Relaxed structures from a DFT study of interstitial O at the Σ5 (310)[001] symmetric tilt grain boundary in CsCl-type NiAl

They can include metastable forms and reference structures, such as a clean host or a free molecule. Learned potentials proposed many of the starting structures, and made any amorphous part.

A bicrystal and its third vector (Al84Ni84O), relaxed in r2SCAN:
169
Lattice="8.5913 0 0 0 9.056 -0.0022 0.0001 -0.0065 26.2136" pbc="T T T"
Ni 0.002 1.007 0.001
Ni 2.865 1.007 0.001
Ni 5.729 1.01 0.001
Al 1.434 5.391 0.001
Al 4.298 5.392 0.001
Al 7.161 5.392 0.001
Ni 0 7.193 1.18
Ni 2.867 7.193 1.18
Ni 5.729 7.193 1.18
Al 1.434 2.704 1.277
Al 4.296 2.705 1.276
Al 7.163 2.705 1.276
Al 1.434 9.052 1.85
Al 4.297 9.052 1.85
Al 7.161 9.052 1.85
Ni 0.002 4.566 2.007
Ni 2.865 4.566 2.007
Ni 5.729 4.565 2.005
Al 1.434 6.335 2.91
Al 4.298 6.334 2.912
Al 7.16 6.333 2.912
Ni 0.002 1.762 2.974
Ni 2.865 1.762 2.974
Ni 5.729 1.759 2.966
Ni 0.002 8.166 3.734
Ni 2.865 8.166 3.734
Ni 5.729 8.168 3.734
Al 1.434 3.615 3.851
Al 4.299 3.614 3.851
Al 7.159 3.614 3.851
Al 1.434 0.881 4.739
Al 4.298 0.882 4.74
Al 7.161 0.882 4.74
Ni 0.004 5.434 4.722
Ni 2.863 5.434 4.722
Ni 5.729 5.437 4.725
Al 1.434 7.259 5.587
Al 4.294 7.261 5.588
Al 7.165 7.26 5.587
Ni 0.004 2.687 5.681
Ni 2.864 2.687 5.681
Ni 5.729 2.687 5.683
Al 1.434 4.52 6.537
Al 4.296 4.525 6.528
Al 7.162 4.525 6.528
Ni 0.011 9.044 6.537
Ni 2.856 9.044 6.537
Ni 5.729 9.045 6.532
Ni 0.013 6.351 7.395
Ni 2.855 6.351 7.395
Ni 5.729 6.363 7.383
Al 1.434 1.781 7.5
Al 4.294 1.773 7.482
Al 7.165 1.773 7.482
Ni 2.873 3.609 8.329
Ni 5.729 3.606 8.329
Ni 8.585 3.609 8.329
Al 4.288 8.159 8.337
Al 7.17 8.159 8.337
Al 1.434 8.152 8.356
Al 1.434 5.411 9.248
Al 4.317 5.444 9.201
Al 7.141 5.444 9.201
Ni 5.729 0.86 9.334
Ni 0.013 0.872 9.362
Ni 2.854 0.872 9.362
Al 4.32 2.691 10.134
Al 7.138 2.691 10.134
Ni 2.874 7.268 10.135
Ni 5.729 7.295 10.101
Ni 8.584 7.268 10.135
Al 1.434 2.752 10.191
Ni 3.017 4.484 10.979
Ni 8.441 4.485 10.98
Ni 5.729 4.472 11.064
Al 4.304 9.047 11.225
Al 7.154 9.047 11.225
Al 1.434 0.034 11.262
Al 1.434 6.411 11.802
Al 4.33 6.361 11.832
Al 7.128 6.362 11.832
Ni 2.916 1.883 11.9
Ni 5.729 1.853 11.914
Ni 8.542 1.883 11.9
Al 1.434 3.398 13.119
Al 4.333 3.657 13.11
Al 7.126 3.657 13.11
O 1.433 5.173 13.089
Ni 2.877 8.114 13.109
Ni 5.729 8.085 13.11
Ni 8.581 8.114 13.109
Ni 5.729 1.838 14.299
Ni 2.918 1.866 14.314
Ni 8.54 1.866 14.314
Al 4.329 6.348 14.383
Al 7.13 6.348 14.383
Al 1.434 6.385 14.408
Al 1.434 0.018 14.962
Al 4.305 9.033 14.997
Al 7.154 9.033 14.997
Ni 3.013 4.47 15.239
Ni 5.729 4.46 15.156
Ni 8.446 4.471 15.239
Al 1.434 2.736 16.025
Al 4.321 2.676 16.081
Al 7.138 2.676 16.081
Ni 2.871 7.252 16.08
Ni 5.729 7.279 16.115
Ni 8.588 7.252 16.079
Ni 5.729 0.846 16.884
Ni 0.014 0.859 16.855
Ni 2.854 0.859 16.855
Al 1.434 5.396 16.968
Al 4.317 5.43 17.016
Al 7.142 5.431 17.016
Ni 2.874 3.594 17.885
Ni 5.729 3.592 17.886
Ni 8.585 3.594 17.885
Al 1.434 8.138 17.86
Al 4.288 8.144 17.878
Al 7.171 8.144 17.878
Al 1.434 1.767 18.716
Al 4.294 1.759 18.734
Al 7.165 1.759 18.734
Ni 0.013 6.338 18.821
Ni 2.855 6.338 18.821
Ni 5.729 6.35 18.833
Al 1.434 4.506 19.679
Al 4.297 4.511 19.687
Al 7.162 4.511 19.687
Ni 0.011 9.03 19.675
Ni 2.856 9.03 19.675
Ni 5.729 9.031 19.679
Ni 0.003 2.674 20.534
Ni 2.864 2.674 20.534
Ni 5.729 2.673 20.533
Al 1.434 7.245 20.629
Al 4.294 7.247 20.628
Al 7.165 7.247 20.628
Al 1.434 0.868 21.476
Al 4.298 0.869 21.476
Al 7.161 0.869 21.476
Ni 0.004 5.42 21.494
Ni 2.863 5.42 21.494
Ni 5.729 5.423 21.49
Al 1.434 3.601 22.364
Al 4.299 3.601 22.364
Al 7.16 3.601 22.364
Ni 0.002 8.152 22.482
Ni 2.865 8.152 22.482
Ni 5.729 8.155 22.482
Ni 0.002 1.748 23.242
Ni 2.865 1.748 23.242
Ni 5.729 1.745 23.251
Al 1.434 6.321 23.306
Al 4.298 6.32 23.304
Al 7.161 6.32 23.304
Ni 0.002 4.552 24.209
Ni 2.865 4.552 24.209
Ni 5.729 4.552 24.211
Al 1.434 9.038 24.361
Al 4.297 9.039 24.361
Al 7.161 9.039 24.361
Al 1.434 2.691 24.939
Al 4.296 2.692 24.94
Al 7.163 2.692 24.94
Ni 0.001 7.179 25.035
Ni 2.867 7.179 25.035
Ni 5.729 7.179 25.035
